Relaxed structures: F-43m ZnS(110) on R-3m Ba2NF(10-14)

3 cells of ZnS(110) on 2 of Ba2NF(10-14), with [1-10] along [1-210]; the film is strained by +4.7% and −0.5% in the plane and −0.8% along its normal. The learned potential PET-MAD placed the film on the substrate, for up to three pairs of terminations. DFT then relaxed up to 6 Å on each side of the interface, with the rest of the substrate held and the rest of the film rigid, and the same atoms of each slab alone.

The interface (32 Ba, 16 F, 16 N, 30 S and 30 Zn atoms), relaxed in r2SCAN+rVV10:
124
Lattice="3.9768 0 0 0 16.0306 0 0 0 53.76" pbc="T T F"
Ba 0.005 0.511 7.075
Ba 0.005 8.527 7.075
Ba 3.97 4.147 7.301
F 2.002 6.34 7.263
Ba 3.97 12.162 7.301
F 2.002 14.355 7.263
N 1.993 2.205 7.423
N 1.993 10.22 7.423
F 0.005 0.23 9.87
F 0.005 8.245 9.87
Ba 1.984 2.364 9.965
N 0 4.272 9.985
Ba 1.984 10.379 9.965
N 0 12.288 9.985
Ba 1.987 6.12 10.089
Ba 1.987 14.135 10.089
Ba 0 4.276 12.788
Ba 0 12.292 12.788
Ba 0 0.039 12.949
F 1.988 2.158 12.868
N 1.988 6.165 12.868
Ba 0 8.054 12.949
F 1.988 10.173 12.868
N 1.988 14.181 12.868
Ba 1.988 6.249 15.611
Ba 1.988 14.265 15.611
N 0 0.123 15.691
F 0 4.131 15.691
N 0 8.138 15.691
F 0 12.146 15.691
Ba 1.988 2.012 15.772
Ba 1.988 10.027 15.772
Ba 0 0.207 18.434
Ba 0 8.222 18.434
N 1.988 2.096 18.514
F 1.988 6.104 18.514
N 1.988 10.111 18.514
F 1.988 14.119 18.514
Ba 0 3.985 18.594
Ba 0 12 18.594
F 0 0.062 21.337
Ba 1.988 2.18 21.256
N 0 4.069 21.337
F 0 8.077 21.337
Ba 1.988 10.195 21.256
N 0 12.084 21.337
Ba 1.988 5.958 21.417
Ba 1.988 13.973 21.417
Ba 0.001 4.116 24.002
Ba 0.001 12.213 24.112
F 1.993 2.028 24.218
N 1.994 6.035 24.176
Ba 0.002 7.936 24.224
N 1.992 14.108 24.189
F 1.993 10.047 24.332
Ba 0.002 15.888 24.398
F 0.003 3.951 26.701
F 0.004 11.879 26.738
Ba 1.991 5.948 26.839
N 0.004 8.095 26.826
Ba 1.991 1.958 27.076
Ba 1.992 9.961 27.088
N 0.004 16.023 27.193
Ba 1.991 14.138 27.254
Zn 0.004 7.815 28.705
Zn 0.004 0.324 29.193
S 1.992 7.319 29.714
S 1.993 12.044 29.686
S 1.992 1.367 29.903
Zn 0.004 11.186 30.402
S 0.007 14.836 31.377
S 0.005 4.172 31.475
Zn 1.995 13.678 31.624
Zn 1.993 2.957 31.652
Zn 1.993 8.188 31.827
S 0.005 9.478 31.821
Zn 0.005 0.181 33.41
Zn 0.005 5.394 33.383
S 1.994 1.438 33.501
S 1.994 12.211 33.465
S 1.993 6.742 33.561
Zn 0.005 10.962 33.636
Zn 1.994 2.845 35.38
S 0.005 4.136 35.379
Zn 1.994 8.188 35.38
S 0.005 9.479 35.379
Zn 1.994 13.532 35.38
S 0.005 14.822 35.379
Zn 0.006 0.173 37.263
S 1.993 1.464 37.262
Zn 0.006 5.517 37.263
S 1.993 6.807 37.262
Zn 0.006 10.86 37.263
S 1.993 12.151 37.262
Zn 1.994 2.845 39.145
S 0.005 4.136 39.145
Zn 1.994 8.188 39.145
S 0.005 9.479 39.145
Zn 1.994 13.532 39.145
S 0.005 14.822 39.145
Zn 0.006 0.173 41.028
S 1.993 1.464 41.028
Zn 0.006 5.517 41.028
S 1.993 6.807 41.028
Zn 0.006 10.86 41.028
S 1.993 12.151 41.028
Zn 1.994 2.85 42.89
S 0.005 4.15 42.926
Zn 1.994 8.194 42.89
S 0.005 9.493 42.926
Zn 1.994 13.537 42.89
S 0.005 14.837 42.926
S 1.993 1.465 44.789
S 1.993 6.808 44.789
S 1.993 12.152 44.789
Zn 0.006 0.178 44.857
Zn 0.006 5.521 44.857
Zn 0.006 10.865 44.857
Zn 1.99 3.228 46.245
Zn 1.99 8.572 46.245
Zn 1.99 13.915 46.245
S 0.003 4.216 46.764
S 0.003 9.559 46.764
S 0.003 14.903 46.764

The strained slab of F-43m ZnS(110) alone (30 S and 30 Zn atoms), relaxed in r2SCAN+rVV10:
60
Lattice="3.9768 0 0 0 16.0306 0 0 0 30.24" pbc="T T F"
S 1.997 1.621 6.56
S 1.995 6.965 6.558
S 1.996 12.311 6.559
Zn 0.007 0.64 7.082
Zn 0.005 5.983 7.081
Zn 0.006 11.329 7.081
Zn 1.998 2.929 8.465
S 0.009 4.217 8.542
Zn 1.998 8.274 8.464
S 0.01 9.562 8.541
Zn 1.998 13.616 8.466
S 0.009 14.903 8.542
Zn 0.01 0.263 10.436
S 1.998 1.56 10.4
Zn 0.009 5.607 10.436
S 1.997 6.905 10.399
Zn 0.009 10.951 10.436
S 1.997 12.247 10.401
Zn 1.997 2.923 12.297
S 0.007 4.214 12.296
Zn 1.997 8.267 12.297
S 0.007 9.557 12.296
Zn 1.997 13.61 12.297
S 0.007 14.901 12.296
Zn 0.008 0.251 14.18
S 1.996 1.542 14.179
Zn 0.008 5.595 14.18
S 1.996 6.886 14.179
Zn 0.008 10.938 14.18
S 1.996 12.229 14.179
Zn 1.997 2.923 16.063
S 0.007 4.214 16.062
Zn 1.997 8.267 16.063
S 0.007 9.557 16.062
Zn 1.997 13.61 16.063
S 0.007 14.901 16.062
Zn 0.008 0.251 17.946
S 1.996 1.542 17.945
Zn 0.008 5.595 17.946
S 1.996 6.886 17.945
Zn 0.008 10.938 17.946
S 1.996 12.229 17.945
Zn 1.997 2.928 19.807
S 0.007 4.228 19.844
Zn 1.997 8.272 19.807
S 0.007 9.572 19.844
Zn 1.997 13.615 19.807
S 0.007 14.915 19.844
S 1.995 1.543 21.707
S 1.995 6.886 21.707
S 1.995 12.23 21.707
Zn 0.008 0.256 21.775
Zn 0.008 5.6 21.775
Zn 0.008 10.943 21.775
Zn 1.993 3.307 23.163
Zn 1.993 8.65 23.163
Zn 1.993 13.993 23.163
S 0.005 4.294 23.682
S 0.005 9.638 23.682
S 0.005 14.981 23.682
